Relaxed crystal structures

InGaAsP (I212121), relaxed in r2SCAN+rVV10:
{"group": "I2_12_12_1", "cell": {"a": 5.767, "b": 5.774, "c": 11.454}, "sites": [["Ga", "4c", 0, 0.25, 0.12], ["In", "4c", 0, 0.25, 0.6217], ["As", "4a", 0.7771, 0, 0.25], ["P", "4b", 0.25, 0.0262, 0]]}

RbAg2AsS4 (I-42m), relaxed in r2SCAN+rVV10:
{"group": "I-42m", "cell": {"a": 6.754, "c": 8.339}, "sites": [["Rb", "2a", 0, 0, 0], ["Ag", "4d", 0, 0.5, 0.25], ["As", "2b", 0, 0, 0.5], ["S", "8i", 0.1877, 0.1877, 0.3512]]}

RbAg2AsS4 (I222), relaxed in r2SCANh:
{"group": "I222", "cell": {"a": 6.607, "b": 7.243, "c": 8.428}, "sites": [["Rb", "2a", 0, 0, 0], ["Ag", "4j", 0, 0.5, 0.1859], ["As", "2c", 0, 0, 0.5], ["S", "8k", 0.187, 0.1777, 0.352]]}
